Relaxed structures: amorphous SiO2/HfO2 with an oxide layer of 50% Al and 50% Pa

Each slab has the added oxide between SiO2 below and HfO2 above. Learned potentials melted, quenched and relaxed it. DFT then relaxed only its middle, for up to 12 steps.

A slab (Al4Hf24O112Pa4Si24), relaxed in r2SCAN:
168
Lattice="10.5 0 0 0 10.5 0 0 0 29" pbc="T T F"
O 3.78 10.468 5.087
O 1.109 0.936 5.166
O 6.567 9.819 5.346
O 9.047 0.356 5.376
O 8.426 7.992 5.504
Si 2.573 0.771 5.846
Si 8.095 9.594 5.878
Si 10.237 1.318 6.001
O 10.096 2.97 6.011
O 6.473 6.124 6.003
Si 5.128 10.182 6.011
O 3.135 2.263 6.185
O 8.878 5.301 6.25
Si 7.968 6.648 6.36
O 5.051 3.951 6.53
O 5.435 1.147 6.693
O 4.681 8.892 6.896
Si 4.541 2.48 6.981
Si 9.962 4.317 6.973
Si 5.628 5.337 7.153
O 0.673 5.413 7.252
O 2.347 10.496 7.282
O 8.275 9.634 7.491
O 10.433 0.871 7.555
O 2.32 7.533 7.671
O 4.578 6.407 7.761
O 7.896 7.128 7.929
Si 3.906 7.888 7.91
Si 0.96 6.769 8.146
O 10.276 7.886 8.134
Si 1.273 0.52 8.386
O 9.624 3.639 8.42
O 6.603 4.826 8.352
Si 8.754 8.41 8.442
O 4.354 2.448 8.588
O 1.861 1.791 9.148
Si 7.289 5.94 9.293
O 4.29 8.401 9.388
O 1.029 9.832 9.439
O 2.763 4.15 9.58
Si 3.161 2.616 9.674
O 1.184 6.446 9.673
O 8.727 5.623 9.848
Si 9.579 4.171 10.007
O 8.454 8.586 10.017
O 6.229 6.727 10.142
Si 2.018 5.293 10.461
O 3.586 6.137 10.526
Si 4.673 7.254 10.48
O 0.53 4.307 10.588
O 8.59 3.395 11.025
Si 1.075 9.725 11.056
O 3.605 2.184 11.17
O 1.608 8.29 11.584
Si 8.848 8.871 11.637
O 10.056 9.937 11.57
O 1.955 0.364 11.656
O 4.916 7.978 11.895
O 1.931 5.499 12.116
Si 2.72 1.542 12.416
O 6.332 3.663 12.404
O 9.358 7.524 12.45
Si 7.973 3.568 12.55
O 7.73 9.548 12.575
O 1.663 2.633 12.962
O 8.379 2.184 13.304
Al 2.199 4.209 13.329
O 8.359 5.007 13.283
Pa 1.275 7.253 13.36
Si 4.853 7.361 13.365
O 5.737 5.961 13.519
O 3.895 4.146 13.559
Si 5.47 4.284 13.647
O 3.49 0.882 13.654
O 3.37 7.263 13.948
Hf 8.139 0.417 14.125
Pa 7.952 6.981 14.278
O 5.794 8.276 14.32
O 1.12 9.011 14.32
O 1.157 5.191 14.372
O 6.112 3.746 15.017
O 8.962 8.687 14.961
O 6.58 0.842 15.126
Al 3.157 0.843 15.344
O 9.687 0.594 15.455
O 9.062 6.091 15.755
Al 5.809 2.249 15.883
O 4.012 2.276 15.99
Hf 0.239 9.337 16.081
O 1.56 0.601 16.207
O 9.434 3.329 16.237
Hf 0.327 4.952 16.172
O 0.918 7.106 16.218
O 3.935 9.997 16.195
Al 0.178 1.869 16.282
O 1.43 3.18 16.273
Hf 5.032 8.3 16.255
O 6.934 7.422 16.452
O 3.604 7.153 16.88
O 1.903 5.303 17.53
Si 2.08 7.077 17.456
O 6.496 2.213 17.552
Hf 3.073 3.386 17.557
O 1.773 8.851 17.652
O 4.542 4.662 17.79
Hf 8.415 6.877 17.758
O 9.659 8.566 17.817
O 7.332 5.075 17.935
O 10.102 1.635 17.992
O 9.859 5.242 18.084
O 5.136 9.024 18.112
Pa 8.412 3.236 18.153
Hf 3.387 10.185 18.297
O 3.848 1.608 18.392
O 1.721 7.01 19.138
O 1.764 3.329 19.221
O 7.188 7.319 19.265
Pa 5.668 5.259 19.439
Hf 5.668 1.732 19.536
Hf 0.37 8.75 19.511
O 1.803 10.486 19.53
O 7.028 0.227 19.575
Hf 0.704 5.2 19.575
Hf 0.625 1.612 19.705
O 7.079 3.297 19.785
Hf 6.198 8.993 19.785
O 9.832 3.439 20.046
O 4.557 3.486 20.147
O 4.653 6.943 20.113
O 9.896 6.958 20.089
O 4.515 10.373 20.11
O 9.87 10.426 20.145
O 0.481 1.707 21.741
O 5.734 1.708 21.747
O 0.484 5.203 21.739
O 5.733 5.209 21.747
O 0.483 8.705 21.741
O 5.736 8.704 21.745
O 3.208 1.71 21.943
O 8.454 1.708 21.935
O 3.206 5.211 21.941
O 8.456 5.211 21.934
O 3.206 8.712 21.943
O 8.458 8.708 21.935
Hf 4.322 3.462 22.232
Hf 9.57 3.459 22.221
Hf 4.32 6.962 22.233
Hf 9.572 6.959 22.222
Hf 4.322 10.46 22.234
Hf 9.571 10.46 22.223
Hf 1.735 1.709 23.327
Hf 6.988 1.707 23.329
Hf 1.734 5.207 23.327
Hf 6.989 5.209 23.328
Hf 1.733 8.708 23.329
Hf 6.99 8.706 23.329
O 0.441 3.46 23.695
O 5.694 3.462 23.704
O 8.135 3.459 23.747
O 0.44 6.959 23.696
O 5.694 6.964 23.703
O 0.442 10.459 23.696
O 5.696 10.458 23.704
O 2.882 3.459 23.755
O 2.88 6.96 23.756
O 8.137 6.957 23.752
O 2.882 10.46 23.758
O 8.137 10.458 23.75

A slab (Al4Hf24O112Pa4Si24), relaxed in r2SCAN:
168
Lattice="10.5 0 0 0 10.5 0 0 0 29" pbc="T T F"
O 0.8 4.905 5.181
O 2.121 7.28 5.165
O 0.813 2.128 5.526
O 10.127 7.461 5.536
O 3.674 9.359 5.47
O 4.831 1.484 5.574
O 3.021 3.514 5.642
Si 0.868 6.426 5.748
O 6.137 9.443 5.805
Si 1.425 3.586 5.929
O 0.05 10.174 5.939
Si 4.831 10.38 6.048
Si 3.241 7.932 6.137
Si 4.372 2.923 6.33
O 5.405 4.219 6.315
O 4.287 6.705 6.321
Si 9.913 8.779 6.489
O 6.742 6.724 6.557
Si 0.687 0.964 6.676
O 8.355 8.876 6.719
Si 6.857 8.357 6.801
Si 5.452 5.758 6.928
O 2.126 0.716 7.419
O 1.055 6.288 7.367
O 1.073 3.748 7.505
O 4.603 10.493 7.641
O 2.691 8.242 7.654
O 10.264 1.556 7.9
O 4.023 2.496 7.873
O 0.096 8.623 7.952
Si 3.498 0.993 8.271
Si 1.317 7.613 8.257
O 6.269 8.581 8.287
O 5.309 5.519 8.535
Si 0.381 2.865 8.659
O 9.621 3.463 9.502
O 1.487 2.479 9.809
O 3.537 0.797 9.863
O 1.181 7.341 9.851
Si 6.034 8.544 9.867
Si 5.318 5.732 10.118
O 4.47 8.84 10.094
O 6.284 7.04 10.446
O 3.807 6.08 10.571
O 6.87 9.75 10.598
O 8.556 1.307 10.756
O 5.662 4.343 10.781
Si 3.623 9.992 10.806
Si 9.138 2.847 10.941
O 2.124 9.46 11.002
O 1.803 4.529 11.35
Si 1.414 8.042 11.287
Si 1.449 2.959 11.379
Si 7.338 0.529 11.466
O 8.122 3.759 11.719
Si 2.906 5.621 11.826
O 6.245 1.651 11.937
O 10.434 2.713 11.895
Al 6.465 3.429 11.943
O 4.31 10.272 12.238
O 2.184 7.014 12.253
O 0.221 8.503 12.319
O 2.239 2.144 12.55
O 7.67 10.37 12.966
O 3.663 5.056 13.084
O 6.051 4.096 13.536
Si 0.688 9.181 13.716
O 10.275 0.064 13.767
Pa 5.152 0.341 14.042
O 2.165 9.903 13.967
O 4.392 2.19 14.079
Si 8.692 0.084 14.243
Al 4.204 3.939 14.228
O 6.737 6.698 14.454
Pa 1.709 1.697 14.599
Si 6.574 5.122 14.673
O 8.443 1.537 14.873
O 4.797 8.839 14.866
O 0.8 8.161 14.989
O 0.229 3.112 15.069
O 8.605 9.19 15.084
O 2.785 3.582 15.285
O 7.758 4.436 15.49
O 5.082 4.989 15.51
O 6.52 0.018 15.583
O 3.257 6.944 15.79
Hf 2.798 8.877 15.791
Pa 6.771 8.354 15.887
O 3.536 0.43 16.008
Hf 9.054 3.024 16.041
O 0.806 0.759 16.189
O 0.723 5.385 16.368
Si 4.345 6.045 16.557
Al 2.015 4.258 16.676
O 8.207 6.979 16.749
Pa 10.484 7.114 16.965
O 5.552 6.876 17.277
O 1.1 8.908 17.428
O 3.376 5.152 17.523
O 9.025 1.639 17.636
O 3.551 8.897 17.706
O 1.673 3.065 17.848
O 8.966 4.206 17.819
O 5.797 1.615 17.888
O 5.989 9.527 17.933
Hf 0.204 0.277 18.049
Hf 4.116 0.398 18.032
O 8.973 9.535 18.02
O 5.942 4.388 18.077
Hf 7.486 5.574 18.263
Hf 7.411 0.524 18.403
O 2.136 0.419 18.725
O 9.576 6.713 18.831
O 1.652 6.78 18.754
Al 3.022 5.742 19.207
Hf 2.261 8.637 19.357
O 3.947 1.923 19.48
Hf 5.649 3.066 19.481
O 7.17 7.178 19.524
Hf 5.494 8.291 19.541
Hf 9.251 3.143 19.562
O 0.101 1.569 19.682
Hf 1.967 2.501 19.686
Hf 8.924 8.357 19.695
O 7.445 1.949 19.786
O 3.906 7.139 19.768
O 0.326 9.322 19.941
O 3.724 4.383 20.05
O 7.573 4.494 20.05
O 4.054 9.737 20.024
O 0.46 4.131 20.083
O 7.348 9.714 20.072
O 2.15 3.2 21.684
O 5.647 3.202 21.686
O 9.149 3.197 21.688
O 2.149 8.448 21.7
O 5.647 8.45 21.7
O 9.148 8.446 21.698
O 2.149 0.474 21.887
O 5.652 0.475 21.889
O 9.15 0.469 21.892
O 2.149 5.727 21.885
O 5.654 5.726 21.89
O 9.151 5.724 21.885
Hf 0.4 4.612 22.17
Hf 3.9 4.614 22.17
Hf 7.402 4.612 22.173
Hf 0.401 9.86 22.183
Hf 3.9 9.862 22.183
Hf 7.398 9.86 22.185
Hf 9.151 1.946 23.272
Hf 2.151 1.951 23.269
Hf 5.65 1.95 23.27
Hf 2.15 7.193 23.279
Hf 5.652 7.195 23.281
Hf 9.152 7.193 23.279
O 0.403 3.241 23.64
O 3.896 3.243 23.641
O 7.396 3.239 23.642
O 0.401 0.802 23.702
O 3.9 0.803 23.7
O 7.4 0.801 23.705
O 0.399 6.046 23.701
O 3.9 6.048 23.699
O 7.405 6.046 23.703
O 0.4 8.488 23.655
O 3.899 8.488 23.655
O 7.395 8.486 23.657

A slab (Al4Hf24O112Pa4Si24), relaxed in r2SCAN:
168
Lattice="10.5 0 0 0 10.5 0 0 0 29" pbc="T T F"
O 8.537 1.519 5.185
O 7.627 9.33 5.221
O 7.318 6.586 5.287
O 9.685 7.836 5.417
O 0.241 3.421 5.528
O 8.149 4.062 5.46
O 1.026 5.926 5.691
Si 9.214 2.897 5.844
O 5.529 4.662 5.832
Si 7.677 0.293 5.916
Si 8.112 7.9 5.851
Si 7.079 5.138 6.022
O 2.837 4.144 6.079
O 6.146 0.677 6.349
Si 1.261 4.443 6.329
Si 0.442 7.311 6.27
O 1.574 8.473 6.536
Si 4.309 4.074 6.758
O 4.557 2.524 7.07
O 8.451 0.153 7.334
O 9.367 2.627 7.442
O 7.882 7.853 7.472
O 7.405 5.312 7.613
Si 5.653 1.527 7.669
O 10.353 6.924 7.721
O 3.285 7.091 7.833
O 0.984 4.418 7.949
Si 2.449 8.462 7.919
Si 8.473 1.536 8.202
O 4.376 4.827 8.192
O 7.002 2.208 8.272
O 3.362 9.729 8.267
Si 7.291 6.694 8.461
O 5.745 7.101 8.61
Si 4.351 6.326 8.768
O 5.101 0.857 8.996
O 1.493 8.311 9.21
Si 0.297 7.234 9.29
Si 0.699 4.297 9.505
O 9.16 1.179 9.616
Si 3.974 10.421 9.603
O 1.952 3.332 9.899
O 7.925 6.311 9.861
O 0.738 5.838 10.007
O 9.864 3.601 10.118
O 9.765 7.974 10.284
O 2.848 0.809 10.369
O 3.978 6.322 10.389
O 4.736 9.409 10.591
Si 9.589 2.154 10.842
Si 2.082 2.103 10.917
Si 8.437 7.369 10.974
O 7.36 8.567 11.024
O 0.581 1.748 11.492
Si 5.949 9.079 11.656
Si 4.054 6.794 11.947
O 8.491 2.01 11.979
O 2.786 2.797 12.204
O 8.683 6.519 12.294
O 5.334 7.715 12.334
O 2.733 7.617 12.446
O 6.327 10.369 12.513
O 5.744 3.127 12.625
O 10.43 4.46 12.823
Al 7.697 0.832 12.989
Al 4.138 3.641 13.004
O 4.207 5.479 12.986
Si 9.206 5.417 13.367
O 7.966 4.383 13.712
O 8.986 10.34 13.679
Hf 1.173 3.24 13.758
Si 6.703 3.412 13.904
Si 2.572 8.284 13.935
O 3.437 9.678 14.087
O 7.154 1.875 14.44
O 1.077 8.624 14.398
O 3.125 3.444 14.463
O 9.66 6.291 14.625
O 0.41 1.713 14.797
Al 4.691 5.858 14.849
O 5.613 4.117 14.929
O 3.308 7.214 14.958
O 6.15 6.76 15.166
Pa 10.106 10.012 15.31
O 0.753 4.308 15.373
O 5.78 9.542 15.452
Si 4.235 10.038 15.454
O 4.545 1.136 15.653
Al 10.212 5.787 16.194
O 8.158 9.542 16.156
Hf 6.792 0.693 16.28
O 3.851 5.311 16.37
Pa 4.062 3.164 16.515
Hf 0.073 2.804 16.575
O 8.889 1.455 16.838
Pa 6.946 7.716 16.765
O 3.43 9.48 16.762
O 9.329 4.369 16.918
O 2.085 2.544 17.069
O 8.863 6.772 17.095
Hf 2.971 7.157 17.111
O 0.453 9.876 17.134
O 1.051 6.341 17.329
O 6.137 2.211 17.404
O 4.902 7.632 17.623
O 6.476 5.527 17.895
O 6.121 9.936 18.041
Hf 8.432 5.212 18.504
O 0.08 2.745 18.562
O 4.019 2.933 18.601
O 2.262 8.339 18.799
Hf 4.001 9.66 18.837
Hf 8.938 1.553 18.931
O 3.315 6.119 18.867
O 8.931 9.894 18.915
O 2.303 0.337 19.136
O 7.861 3.366 19.131
O 7.246 7.54 19.14
Hf 0.544 9.582 19.213
Hf 5.301 6.322 19.326
Pa 2.034 2.418 19.532
Hf 5.939 2.594 19.486
Hf 1.238 6.249 19.527
O 9.999 5.214 19.731
Hf 7.139 9.507 19.746
O 7.313 1.055 19.95
O 1.948 4.322 19.888
O 4.756 0.826 19.997
O 10.476 0.909 20.126
O 5.278 4.446 20.128
O 10.496 7.869 20.059
O 4.908 8.291 20.075
O 1.028 2.694 21.709
O 6.276 2.699 21.688
O 1.027 6.199 21.711
O 6.274 6.203 21.69
O 1.028 9.701 21.71
O 6.273 9.71 21.686
O 3.747 2.701 21.892
O 9.001 2.696 21.896
O 3.744 6.203 21.888
O 9.001 6.2 21.899
O 3.744 9.702 21.89
O 9.001 9.699 21.894
Hf 10.119 0.948 22.191
Hf 4.864 0.952 22.171
Hf 10.116 4.447 22.193
Hf 4.862 4.452 22.172
Hf 4.861 7.954 22.169
Hf 10.117 7.95 22.193
Hf 2.283 2.698 23.291
Hf 7.524 2.697 23.277
Hf 2.283 6.2 23.291
Hf 7.524 6.2 23.278
Hf 2.283 9.7 23.291
Hf 7.524 9.701 23.275
O 6.231 0.956 23.647
O 6.231 4.454 23.645
O 6.231 7.959 23.64
O 3.432 0.949 23.708
O 8.674 0.947 23.709
O 0.988 0.952 23.668
O 0.986 4.449 23.668
O 8.67 4.447 23.709
O 3.43 4.452 23.706
O 0.987 7.951 23.668
O 3.431 7.95 23.707
O 8.671 7.951 23.711

A slab (Al4Hf24O112Pa4Si24), relaxed in r2SCAN:
168
Lattice="10.5 0 0 0 10.5 0 0 0 29" pbc="T T F"
O 0.289 7.352 5.226
O 8.168 8.371 5.224
O 7.539 0.433 5.384
O 8.546 5.795 5.434
O 2.95 8.216 5.431
O 5.524 9.154 5.356
O 7.878 3.098 5.76
Si 9.219 7.242 5.759
Si 7.068 9.426 5.826
O 3.415 0.221 6.086
O 10.325 4.081 6.131
Si 4.06 9.236 6.085
O 9.895 1.526 6.153
Si 1.636 7.568 6.152
Si 8.265 1.59 6.261
O 1.94 2.366 6.279
Si 8.732 4.411 6.252
Si 0.412 2.685 6.696
O 2.099 6.208 6.925
Si 2.875 1.327 7.13
O 1.203 8.597 7.342
O 9.375 7.399 7.376
O 7.112 9.356 7.458
O 4.313 8.902 7.637
O 7.849 1.303 7.84
O 4.19 2.051 7.776
O 8.316 4.594 7.796
Si 10.303 8.498 8.14
O 9.588 9.929 8.09
O 1.874 0.763 8.32
O 0.317 2.795 8.325
O 5.764 4.244 8.325
O 3.12 4.274 8.35
Si 2.657 5.803 8.4
Si 8.041 10.284 8.426
Si 4.426 3.384 8.679
O 3.954 6.67 8.855
Si 7.224 4.5 9.009
Si 4.095 8.26 9.108
Si 1.103 1.734 9.371
O 1.586 5.958 9.581
O 10.351 7.847 9.628
O 7.286 10.377 9.817
O 6.898 5.82 9.937
O 5.415 8.588 9.975
O 2.875 8.873 10.027
O 7.879 3.446 10.127
O 4.671 3.175 10.24
O 9.713 5.178 10.178
O 4.718 0.614 10.313
Si 0.239 6.42 10.332
O 0.049 0.986 10.361
O 2.353 2.131 10.387
Si 5.883 10.03 10.524
Si 3.919 1.92 10.873
Si 8.929 4.15 11.179
Si 6.86 6.117 11.538
O 8.935 9.718 11.526
Si 2.488 9.098 11.605
Si 10.314 0.009 11.654
O 0.898 9.316 11.709
O 7.582 7.55 11.759
O 0.37 6.567 11.941
O 6.319 9.86 12.084
O 2.961 0.027 12.249
O 9.905 3.39 12.214
O 7.996 5.082 12.189
O 5.451 6.04 12.322
Si 7.72 9.044 12.299
O 4.198 2.142 12.456
O 3.116 7.903 12.476
O 10.204 0.788 13.079
Si 3.097 1.276 13.276
O 1.883 2.287 13.595
Al 0.118 2.487 13.664
Pa 10.12 5.975 13.873
Pa 3.967 6.56 13.919
O 8.015 9.037 13.879
O 1.77 5.963 14.581
O 3.605 0.812 14.716
O 10.312 3.903 14.789
O 8.341 6.012 14.833
O 10.448 7.846 14.782
O 5.958 7.27 14.884
O 4.741 4.918 15.133
O 8.116 1.004 15.157
Al 6.831 8.736 15.161
Pa 9.695 10.138 15.317
O 0.384 1.372 15.435
O 3.311 7.85 15.376
O 5.769 10.082 15.355
Pa 6.089 1.511 15.705
Hf 6.64 5.556 15.826
Hf 2.318 1.663 16.068
O 6.998 3.491 16.134
Hf 1.61 7.3 16.205
O 8.059 8.991 16.415
O 0.945 9.34 16.426
O 4.272 2.367 16.597
O 1.899 3.514 16.584
Al 0.2 4.088 16.558
O 0.073 5.864 17.002
Hf 4.046 4.307 17.316
O 2.74 5.933 17.407
O 5.382 5.924 17.408
O 9.48 3.312 17.587
O 7.84 5.581 17.625
O 6.608 0.797 17.717
O 9.617 0.341 17.849
O 2.143 0.814 17.858
Al 7.722 3.77 17.875
O 5.865 3.575 18.448
Hf 7.878 9.634 18.378
Hf 0.805 9.706 18.424
O 1.917 8.055 18.543
O 9.589 8.348 18.729
Hf 9.561 6.354 18.83
O 6.598 8.237 18.828
O 3.238 3.777 19.03
Hf 6.228 6.385 19.213
Hf 2.519 6.34 19.345
Hf 9.665 1.948 19.373
Hf 6.148 1.836 19.484
Hf 2.486 2.032 19.547
O 7.944 2.961 19.488
O 0.749 2.983 19.623
O 7.811 0.438 19.947
O 4.339 1.026 19.878
O 0.69 5.769 19.853
O 0.81 0.436 19.991
O 7.989 5.804 19.993
O 4.392 6.004 19.951
O 2.591 1.773 21.604
O 6.087 1.77 21.603
O 9.59 1.768 21.603
O 2.583 7.021 21.599
O 6.09 7.019 21.601
O 9.592 7.019 21.601
O 2.589 4.495 21.794
O 6.09 4.493 21.794
O 9.59 4.49 21.79
O 2.59 9.747 21.795
O 6.089 9.743 21.793
O 9.59 9.743 21.792
Hf 0.841 0.363 22.086
Hf 4.34 0.364 22.087
Hf 7.84 0.361 22.085
Hf 0.839 5.613 22.083
Hf 4.339 5.611 22.082
Hf 7.841 5.61 22.083
Hf 2.589 3.028 23.187
Hf 6.089 3.026 23.186
Hf 9.59 3.026 23.185
Hf 2.588 8.275 23.183
Hf 6.089 8.276 23.182
Hf 9.59 8.275 23.183
O 4.335 6.986 23.55
O 0.84 1.735 23.558
O 4.34 1.736 23.559
O 7.839 1.734 23.555
O 0.837 4.177 23.612
O 4.339 4.178 23.612
O 7.841 4.176 23.613
O 0.839 6.984 23.556
O 7.841 6.984 23.553
O 0.838 9.426 23.613
O 4.34 9.426 23.612
O 7.839 9.425 23.612

A slab (Al4Hf24O112Pa4Si24), relaxed in r2SCAN:
168
Lattice="10.5 0 0 0 10.5 0 0 0 29" pbc="T T F"
O 8.62 4.161 5.132
O 5.714 4.137 5.324
O 0.747 5.16 5.29
O 2.702 7.331 5.417
O 5.277 7.773 5.603
O 7.341 6.293 5.741
O 3.892 2.138 5.752
Si 7.195 4.681 5.802
O 3.81 9.864 5.929
Si 10.064 4.243 5.951
O 3.202 4.806 6.04
Si 2.022 5.938 6.006
Si 4.367 3.67 6.174
Si 3.845 8.242 6.171
O 0.061 2.708 6.3
O 7.486 8.92 6.389
Si 6.628 7.547 6.457
O 9.301 0.423 6.57
Si 3.911 0.792 6.71
Si 8.727 9.537 7.221
O 7.202 4.192 7.34
O 9.757 8.275 7.303
Si 9.943 1.676 7.425
O 9.688 4.899 7.402
O 1.394 6.51 7.389
O 2.667 0.768 7.72
O 5.21 1.019 7.705
O 4.679 3.568 7.764
O 3.847 7.892 7.775
O 6.277 7.185 8.024
Si 0.535 7.675 8.109
Si 8.517 4.153 8.26
O 8.979 2.593 8.376
O 1.433 8.998 8.353
O 0.371 0.977 8.556
Si 5.148 2.332 8.692
O 8.257 10.079 8.671
Si 1.675 0.043 8.757
Si 4.896 7.31 8.882
O 4.021 6.029 9.396
O 6.491 2.609 9.517
O 0.043 7.232 9.564
O 3.946 2.209 9.848
O 8.286 4.425 9.829
O 5.544 7.785 10.242
O 2.036 0.071 10.324
Si 8.118 10.268 10.294
O 1.755 5.261 10.505
O 8.279 1.318 10.687
Si 7.717 2.903 10.664
Si 3.296 5.719 10.796
O 9.22 9.174 10.891
O 6.672 9.928 10.93
Si 10.248 7.929 11.002
Si 3.437 2.771 11.277
O 4.077 9.457 11.282
O 4.003 4.365 11.43
Si 5.584 8.853 11.433
Si 2.515 9.621 11.535
O 1.844 2.726 11.6
O 9.24 3.22 11.595
Pa 0.133 4.536 11.58
O 1.161 8.552 11.728
O 6.79 3.502 11.924
O 9.88 6.617 11.855
O 3.311 6.849 11.922
O 4.262 2.256 12.587
O 5.965 8.216 12.832
O 2.448 10.138 13.057
O -0.001 0.115 13.184
Hf 5.385 3.782 13.178
O 0.276 3.43 13.639
O 2.04 5.188 13.713
Al 3.159 6.547 13.653
Al 0.971 9.072 13.677
Pa 1.256 1.456 13.839
O 4.895 5.854 13.926
O 9.958 5.571 14.235
Al 6.102 7.223 14.238
O 2.118 7.806 14.423
O 10.095 8.238 14.49
Si 0.762 4.672 14.559
O 6.242 2.933 14.794
O 7.736 6.767 14.77
Si 9.319 6.895 14.919
O 2.642 2.442 14.971
O 1.223 10.069 15.486
O 5.582 8.144 15.615
O 10.316 1.794 15.678
O 1.045 4.4 16.117
O 6.884 10.474 16.193
Hf 1.154 8.197 16.349
Al 2.563 3.426 16.42
O 9.997 6.754 16.446
Pa 7.018 2.087 16.494
Si 6.295 9.038 16.719
O 3.943 4.38 16.804
O 2.646 7.082 16.969
Pa 0.188 0.762 17.316
O 9.827 9.371 17.466
O 2.281 2.078 17.631
O 5.291 1.673 17.749
O 6.468 3.873 17.66
O 7.316 8.163 17.676
O 8.644 1.627 17.815
O 5.066 9.459 17.803
O 8.974 4.336 17.855
O 2.073 9.809 17.896
Hf 0.065 5.561 18.134
Hf 3.64 5.813 18.129
Hf 7.345 5.674 18.249
Hf 3.723 0.572 18.3
O 1.883 4.733 18.38
O 5.557 6.515 18.576
O 0.698 7.42 18.642
O 8.876 6.641 19.114
Hf 8.943 8.63 19.223
O 0.245 2.022 19.302
Hf 8.9 2.996 19.501
Hf 5.526 3.063 19.468
Hf 5.349 8.357 19.517
Hf 1.979 3.142 19.566
O 3.49 7.338 19.643
Hf 1.935 8.613 19.566
O 3.69 1.926 19.773
O 7.151 2.074 19.872
O 3.85 4.465 19.885
O 0.057 4.482 19.985
O 7.165 4.647 19.954
O 7.17 9.343 19.969
O 0.13 9.66 19.997
O 3.771 9.818 19.955
O 1.929 3.306 21.619
O 5.428 3.312 21.617
O 8.936 3.306 21.619
O 1.932 8.555 21.627
O 5.431 8.56 21.625
O 8.94 8.555 21.628
O 1.928 0.583 21.822
O 5.43 0.585 21.817
O 8.932 0.582 21.821
O 1.931 5.834 21.82
O 5.432 5.838 21.812
O 8.933 5.835 21.817
Hf 0.182 4.721 22.105
Hf 3.681 4.723 22.101
Hf 7.181 4.725 22.1
Hf 0.182 9.97 22.113
Hf 3.678 9.972 22.11
Hf 7.18 9.973 22.109
Hf 1.929 2.061 23.207
Hf 5.429 2.061 23.201
Hf 8.93 2.059 23.205
Hf 1.932 7.307 23.212
Hf 5.433 7.308 23.207
Hf 8.935 7.306 23.21
O 0.178 0.913 23.635
O 3.68 0.915 23.632
O 7.178 0.915 23.63
O 0.179 3.355 23.581
O 3.679 3.356 23.576
O 7.178 3.355 23.571
O 0.181 6.16 23.633
O 3.685 6.161 23.629
O 7.182 6.162 23.628
O 0.185 8.602 23.59
O 3.68 8.604 23.583
O 7.183 8.604 23.581
